Relaxed structures: P-31c Ti3O(10-11) on P63/mmc Ru(10-11)

1 cell of Ti3O(10-11) on 4 of Ru(10-11), with [1-210] along [2-1-1-3]; the film is strained by +0.8% and −2.8% in the plane and +0.9% along its normal. The learned potential PET-MAD placed the film on the substrate, for up to three pairs of terminations. DFT then relaxed up to 6 Å on each side of the interface, with the rest of the substrate held and the rest of the film rigid, and the same atoms of each slab alone.

The interface (12 O, 48 Ru and 36 Ti atoms), relaxed in r2SCAN+rVV10:
96
Lattice="1.3496 4.8653 0 -9.4471 4.8653 0 0 0 38.4" pbc="T T F"
Ru -8.099 4.692 7.66
Ru -5.4 4.692 7.66
Ru -2.7 4.692 7.66
Ru -0.001 4.692 7.66
Ru -4.049 2.472 7.944
Ru -1.35 2.472 7.944
Ru -8.098 7.337 7.944
Ru -5.398 7.337 7.944
Ru -0.002 0.918 9.616
Ru -6.75 5.783 9.616
Ru -4.051 5.783 9.616
Ru -1.352 5.783 9.616
Ru -5.399 3.544 9.92
Ru -2.7 3.544 9.92
Ru 0 3.544 9.92
Ru -6.748 8.409 9.92
Ru -1.35 2.057 11.67
Ru -8.098 6.922 11.67
Ru -5.399 6.922 11.67
Ru -2.7 6.922 11.67
Ru -6.748 4.677 12.006
Ru -4.049 4.677 12.006
Ru -1.35 4.677 12.006
Ru -8.098 9.542 12.006
Ru -5.385 3.176 13.711
Ru -2.693 3.188 13.714
Ru -0.002 3.195 13.716
Ru -6.751 8.044 13.698
Ru -8.103 5.803 14.031
Ru -5.399 5.799 14.038
Ru -1.356 0.951 14.054
Ru -2.692 5.814 14.052
Ru -6.783 4.278 15.713
Ru -4.015 4.319 15.73
Ru -1.335 4.335 15.741
Ru -8.127 9.191 15.739
Ru -2.659 2.093 16.148
Ru -6.765 6.951 16.052
Ru -4.022 6.97 16.131
Ru -0.034 2.109 16.16
Ru -8.117 5.419 17.641
Ru -5.471 5.36 17.614
Ru -2.59 5.429 17.776
Ru 0.036 5.406 17.918
Ru -1.336 3.228 18.219
Ru -8.05 8.007 18.175
Ru -4.024 3.215 18.254
Ru -5.447 7.97 18.26
Ti -4.131 5.86 19.45
Ti -6.865 5.478 19.687
Ti 0.108 1.863 19.816
Ti -2.743 1.801 19.988
Ti -5.223 3.417 20.573
O -8.658 5.003 20.618
Ti 0.17 4.48 20.761
Ti -6.721 7.975 20.834
O -3.216 6.363 21.148
Ti -2.585 4.417 21.525
O -8.637 7.561 21.687
Ti -5.158 5.951 21.994
Ti -7.926 5.688 22.32
O -4.493 4.047 22.429
Ti -1.098 2.265 22.47
Ti -3.803 2.159 22.887
Ti -6.449 3.633 23.21
Ti -7.901 8.25 23.552
Ti -1.052 4.866 23.88
Ti -3.804 4.692 24.279
O -0.376 2.986 24.355
Ti -6.439 6.17 24.611
Ti 0.267 1.121 24.969
O -5.73 4.281 25.071
Ti -2.3 2.58 25.193
Ti -3.735 7.273 25.646
O -0.299 5.561 25.753
Ti -6.311 8.734 25.869
Ti 0.389 3.681 26.245
O -5.668 6.844 26.41
Ti -2.21 5.173 26.573
Ti -4.97 4.978 26.915
Ti -7.572 6.444 27.255
Ti -0.933 1.374 27.62
Ti -3.55 2.866 27.943
Ti -4.989 7.514 28.267
O -1.506 5.841 28.403
Ti -7.605 8.985 28.665
Ti -0.919 3.936 28.964
O -6.89 7.106 29.119
Ti -3.382 5.433 29.244
Ti -6.185 5.202 29.61
O -2.838 3.594 29.881
Ti -8.776 6.58 29.868
Ti -2.155 1.769 30.119
O -8.057 4.866 30.438
Ti -4.704 3.098 30.503
Ti -6.156 7.952 30.781

The strained slab of P-31c Ti3O(10-11) alone (12 O and 36 Ti atoms), relaxed in r2SCAN+rVV10:
48
Lattice="1.3496 4.8653 0 -9.4471 4.8653 0 0 0 25.6" pbc="T T F"
Ti -3.821 5.433 7.071
Ti -6.697 5.543 7.402
Ti 0.136 2.087 7.723
Ti -2.719 2.082 7.981
O -8.607 5.118 7.981
Ti -5.263 3.417 8.292
Ti -6.756 8.092 8.588
Ti 0.275 4.716 8.848
O -3.212 6.365 8.751
Ti -2.595 4.474 9.352
O -8.617 7.679 9.471
Ti -5.13 5.992 9.585
Ti -7.905 5.798 9.931
Ti -1.069 2.366 10.243
O -4.527 4.096 10.162
Ti -3.856 2.2 10.605
Ti -6.46 3.688 10.928
Ti -7.908 8.343 11.289
Ti -1.07 4.93 11.649
Ti -3.825 4.755 12.007
O -0.377 3.051 12.126
Ti -6.45 6.237 12.323
Ti 0.257 1.188 12.7
O -5.741 4.348 12.803
Ti -2.31 2.647 12.925
Ti -3.745 7.34 13.377
O -0.309 5.628 13.484
Ti -6.321 8.8 13.601
Ti 0.379 3.747 13.976
O -5.678 6.91 14.142
Ti -2.22 5.239 14.304
Ti -4.981 5.045 14.646
Ti -7.582 6.51 14.987
Ti -0.944 1.44 15.351
Ti -3.561 2.933 15.674
Ti -5 7.58 15.999
O -1.516 5.908 16.135
Ti -7.615 9.052 16.397
Ti -0.929 4.003 16.696
O -6.9 7.173 16.851
Ti -3.393 5.5 16.976
Ti -6.196 5.268 17.342
O -2.848 3.661 17.613
Ti -8.786 6.647 17.6
Ti -2.165 1.836 17.851
Ti -4.714 3.165 18.235
O -8.067 4.933 18.17
Ti -6.167 8.018 18.513

The interface (12 O, 48 Ru and 36 Ti atoms), relaxed in r2SCAN+rVV10:
96
Lattice="1.3496 4.8653 0 -9.4471 4.8653 0 0 0 38.4" pbc="T T F"
Ru -8.099 4.692 7.598
Ru -5.4 4.692 7.598
Ru -2.7 4.692 7.598
Ru -0.001 4.692 7.598
Ru -4.049 2.472 7.882
Ru -1.35 2.472 7.882
Ru -8.098 7.337 7.882
Ru -5.398 7.337 7.882
Ru -0.002 0.918 9.554
Ru -6.75 5.783 9.554
Ru -4.051 5.783 9.554
Ru -1.352 5.783 9.554
Ru -5.399 3.544 9.858
Ru -2.7 3.544 9.858
Ru 0 3.544 9.858
Ru -6.748 8.409 9.858
Ru -1.35 2.057 11.607
Ru -8.098 6.922 11.607
Ru -5.399 6.922 11.607
Ru -2.7 6.922 11.607
Ru -6.748 4.677 11.944
Ru -4.049 4.677 11.944
Ru -1.35 4.677 11.944
Ru -8.098 9.542 11.944
Ru -5.392 3.175 13.647
Ru -0.008 3.175 13.643
Ru -6.744 8.04 13.639
Ru -2.688 3.18 13.658
Ru -1.358 0.932 13.987
Ru -8.09 5.799 13.983
Ru -5.398 5.795 13.972
Ru -2.69 5.8 13.989
Ru -4.047 4.292 15.633
Ru -6.717 4.275 15.695
Ru -1.358 4.325 15.727
Ru -8.126 9.153 15.663
Ru -6.733 6.921 15.996
Ru -2.676 2.067 16.101
Ru -0.042 2.088 16.059
Ru -4.032 6.924 16.055
Ru -8.115 5.4 17.527
Ru -5.344 5.325 17.706
Ru -2.692 5.418 17.729
Ru 0.037 5.375 17.8
Ru -3.986 3.19 18.113
Ru -8.06 7.975 18.076
Ru -1.363 3.225 18.186
Ru -5.454 7.931 18.153
Ti -6.88 5.383 19.523
Ti -2.86 1.514 19.74
Ti 0.061 1.763 19.662
Ti -5.331 2.98 20.161
O -8.708 4.888 20.437
Ti 0.134 4.365 20.618
Ti -6.803 7.865 20.656
O -3.293 6.069 20.827
Ti -2.677 4.144 21.061
O -8.684 7.415 21.503
Ti -5.185 5.677 21.551
O -4.546 3.787 22.015
Ti -7.954 5.535 22.119
Ti -1.171 2.109 22.228
Ti -2.529 6.772 22.562
Ti -6.474 3.387 22.904
Ti -7.946 8.08 23.338
Ti -1.121 4.679 23.593
Ti -3.86 4.471 23.929
O -0.434 2.802 24.086
Ti -6.45 5.968 24.316
Ti 0.2 0.932 24.696
O -5.77 4.08 24.779
Ti -2.354 2.389 24.904
Ti -3.79 7.082 25.357
O -0.361 5.379 25.477
Ti -6.356 8.54 25.578
Ti 0.324 3.491 25.952
O -5.717 6.651 26.123
Ti -2.264 4.982 26.297
Ti -5.025 4.787 26.634
Ti -7.632 6.265 26.948
Ti -0.991 1.216 27.317
Ti -3.597 2.683 27.664
Ti -5.031 7.336 27.988
O -1.558 5.68 28.158
Ti -7.635 8.828 28.285
Ti -0.985 3.806 28.738
O -6.934 6.933 28.769
Ti -3.471 5.266 28.966
Ti -6.322 5.008 29.341
O -2.921 3.405 29.564
Ti -8.817 6.527 29.587
Ti -2.128 1.58 29.897
Ti -4.764 2.933 30.223
O -8.266 4.683 30.224
Ti -6.235 7.711 30.481
Ti 0.681 4.193 30.849

The strained slab of P-31c Ti3O(10-11) alone (12 O and 36 Ti atoms), relaxed in r2SCAN+rVV10:
48
Lattice="1.3496 4.8653 0 -9.4471 4.8653 0 0 0 25.6" pbc="T T F"
Ti -6.759 5.252 7.054
Ti 0.106 1.729 7.397
Ti -2.7 1.582 7.699
O -8.65 4.765 7.692
Ti -5.412 2.952 8.006
O -3.195 5.976 8.338
Ti -6.784 7.73 8.262
Ti 0.225 4.38 8.548
Ti -2.649 4.09 8.912
O -8.652 7.331 9.149
Ti -5.16 5.587 9.168
Ti -7.93 5.436 9.601
O -4.559 3.721 9.743
Ti -1.1 2.037 9.919
Ti -2.532 6.705 10.241
Ti -5.133 8.136 10.598
Ti -7.94 7.988 10.963
Ti -1.127 4.58 11.291
Ti -3.875 4.39 11.631
O -0.419 2.703 11.786
Ti -6.479 5.865 11.968
Ti 0.211 0.817 12.345
O -5.781 3.986 12.456
Ti -2.353 2.284 12.578
Ti -3.788 6.977 13.031
O -0.359 5.274 13.151
Ti -6.355 8.435 13.252
Ti 0.326 3.386 13.626
O -5.715 6.546 13.797
Ti -2.262 4.878 13.971
Ti -5.023 4.683 14.308
Ti -7.63 6.16 14.622
Ti -0.989 1.111 14.991
Ti -3.595 2.578 15.338
Ti -5.029 7.231 15.662
O -1.556 5.575 15.832
Ti -7.633 8.723 15.959
Ti -0.983 3.701 16.412
O -6.933 6.828 16.443
Ti -3.469 5.161 16.64
Ti -6.32 4.903 17.015
O -2.92 3.3 17.238
Ti -8.815 6.423 17.261
Ti -2.126 1.475 17.571
Ti -4.763 2.828 17.897
O -8.265 4.578 17.898
Ti -6.233 7.606 18.155
Ti 0.683 4.088 18.523

The interface (12 O, 48 Ru and 36 Ti atoms), relaxed in r2SCAN+rVV10:
96
Lattice="1.3496 4.8653 0 -9.4471 4.8653 0 0 0 38.4" pbc="T T F"
Ru -8.099 4.692 7.587
Ru -5.4 4.692 7.587
Ru -2.7 4.692 7.587
Ru -0.001 4.692 7.587
Ru -4.049 2.472 7.871
Ru -1.35 2.472 7.871
Ru -8.098 7.337 7.871
Ru -5.398 7.337 7.871
Ru -0.002 0.918 9.543
Ru -6.75 5.783 9.543
Ru -4.051 5.783 9.543
Ru -1.352 5.783 9.543
Ru -5.399 3.544 9.848
Ru -2.7 3.544 9.848
Ru 0 3.544 9.848
Ru -6.748 8.409 9.848
Ru -1.35 2.057 11.597
Ru -8.098 6.922 11.597
Ru -5.399 6.922 11.597
Ru -2.7 6.922 11.597
Ru -6.748 4.677 11.934
Ru -4.049 4.677 11.934
Ru -1.35 4.677 11.934
Ru -8.098 9.542 11.934
Ru -5.4 3.178 13.63
Ru -2.691 3.171 13.632
Ru 0.009 3.19 13.637
Ru -6.741 8.052 13.643
Ru -1.346 0.943 13.972
Ru -8.086 5.811 13.97
Ru -5.399 5.803 13.97
Ru -2.701 5.791 13.961
Ru -8.069 9.204 15.644
Ru -6.768 4.309 15.686
Ru -4.073 4.275 15.663
Ru -1.334 4.322 15.661
Ru -2.671 2.105 16.045
Ru -4.072 6.939 15.995
Ru 0.051 2.099 16.059
Ru -6.77 6.957 16.094
Ru -5.399 5.392 17.605
Ru -2.765 5.395 17.579
Ru 0.116 5.423 17.643
Ru -8.064 5.396 17.862
Ru -1.32 3.176 18.057
Ru -5.35 7.992 18.137
Ru -8.067 8.075 18.075
Ru -4.078 3.084 18.281
Ti -1.329 5.601 19.444
Ti -4.183 5.553 19.694
Ti -6.72 6.73 19.773
Ti -0.058 1.92 20.074
O -0.921 3.737 20.119
Ti -2.787 3.318 20.509
O -6.038 5.052 20.616
Ti -8.043 4.484 20.72
Ti -5.509 3.171 20.884
O -1.968 1.496 21.178
Ti 0.124 4.459 21.627
O -6.044 7.59 21.697
Ti -2.6 5.928 21.991
Ti -5.333 5.734 22.336
Ti -7.938 7.145 22.519
Ti -1.285 2.185 22.974
Ti -3.927 3.624 23.3
Ti -5.337 8.307 23.599
O -3.21 1.75 23.796
Ti -9.253 4.92 23.953
Ti -1.226 4.734 24.352
O -7.234 7.891 24.403
Ti -3.8 6.223 24.617
Ti -6.578 6.031 25.023
O -3.149 4.328 25.143
Ti 0.302 2.623 25.244
Ti -2.455 2.438 25.617
O -8.51 5.608 25.798
Ti -5.061 3.924 25.934
Ti -6.477 8.606 26.286
Ti 0.375 5.207 26.636
Ti -2.425 4.994 27.001
Ti -5.028 6.494 27.335
Ti -7.815 6.303 27.671
O -4.341 4.606 27.784
Ti -0.974 2.9 27.982
Ti -3.76 2.704 28.343
O -0.271 1.013 28.462
Ti -6.276 4.201 28.565
Ti -7.759 8.827 29.056
O -4.334 7.202 29.235
Ti -0.797 5.454 29.297
Ti -3.621 5.283 29.632
O -0.261 3.61 29.926
Ti -6.209 6.61 29.928
Ti 0.424 1.784 30.182
Ti -2.154 3.13 30.53
Ti -5.003 3.33 30.856

The strained slab of P-31c Ti3O(10-11) alone (12 O and 36 Ti atoms), relaxed in r2SCAN+rVV10:
48
Lattice="1.3496 4.8653 0 -9.4471 4.8653 0 0 0 25.6" pbc="T T F"
Ti -1.291 5.608 7.022
Ti -4.106 5.567 7.37
O -0.823 3.827 7.467
Ti -6.702 6.956 7.72
Ti -0.161 2.035 7.902
O -5.996 5.116 7.955
Ti -2.651 3.443 8.223
Ti -5.483 3.221 8.553
O -1.986 1.534 8.771
Ti -7.881 4.739 8.859
Ti 0.123 4.521 9.192
O -6.003 7.701 9.462
Ti -2.525 6.003 9.582
Ti -5.301 5.811 9.901
Ti -7.931 7.252 10.199
Ti -1.287 2.207 10.605
Ti -3.907 3.665 10.945
Ti -6.655 3.472 11.286
O -3.202 1.779 11.444
Ti -9.274 4.942 11.621
Ti -1.216 4.753 11.986
O -7.218 7.919 12.09
Ti -3.782 6.243 12.251
Ti -6.563 6.053 12.679
O -3.135 4.35 12.799
Ti 0.317 2.645 12.9
Ti -2.441 2.46 13.273
O -8.496 5.629 13.453
Ti -5.046 3.945 13.59
Ti -6.463 8.628 13.941
Ti 0.39 5.229 14.291
Ti -2.41 5.016 14.657
Ti -5.013 6.516 14.991
Ti -7.8 6.325 15.326
O -4.326 4.628 15.439
Ti -0.959 2.921 15.637
Ti -3.745 2.725 15.998
O -0.256 1.034 16.118
Ti -6.261 4.223 16.22
Ti -7.744 8.849 16.711
O -4.319 7.224 16.89
Ti -0.783 5.476 16.952
Ti -3.606 5.305 17.287
O -0.246 3.632 17.581
Ti -6.194 6.631 17.583
Ti 0.439 1.806 17.837
Ti -2.139 3.152 18.186
Ti -4.988 3.352 18.511
